Relaxed structures from a DFT study of gaseous S2F2; name: disulfur difluoride

They can include metastable forms and fragments. An ion may have rearranged or come apart. Learned potentials proposed many of the starting structures.

The neutral form of the molecule with SMILES FSSF (2 F and 2 S atoms, singlet), relaxed in ωB97X-D3(BJ):
4
pbc="F F F"
F -1.742 0.624 -0.333
S -0.867 -0.503 0.455
S 0.817 -0.616 -0.405
F 1.792 0.495 0.282

The cation of the molecule with SMILES FSSF (2 F and 2 S atoms, charge +1, doublet), relaxed in ωB97X-D3(BJ):
4
pbc="F F F"
F -1.419 0.777 -0.133
S -0.959 -0.611 0.401
S 0.878 -0.786 -0.254
F 1.501 0.62 -0.014

The anion of the molecule with SMILES FSSF (2 F and 2 S atoms, charge -1, doublet), relaxed in ωB97X-D3(BJ):
4
pbc="F F F"
F -2.07 -0.889 -0.587
S -0.368 -0.927 -0.78
S 0.532 0.599 -0.018
F 1.906 1.217 1.386

The neutral form of SSF (1 F and 2 S atoms, doublet), relaxed in ωB97X-D3(BJ):
3
pbc="F F F"
S -0.309 0.162 -0.593
S -0.671 0.663 1.181
F 0.981 -0.825 -0.588

The cation of SSF (1 F and 2 S atoms, charge +1, singlet), relaxed in ωB97X-D3(BJ):
3
pbc="F F F"
S -0.285 0.136 -0.551
S -0.669 0.656 1.131
F 0.954 -0.792 -0.58

The anion of SSF (1 F and 2 S atoms, charge -1, singlet), relaxed in ωB97X-D3(BJ):
3
pbc="F F F"
S -0.35 0.157 -0.63
S -0.694 0.679 1.245
F 1.044 -0.835 -0.614
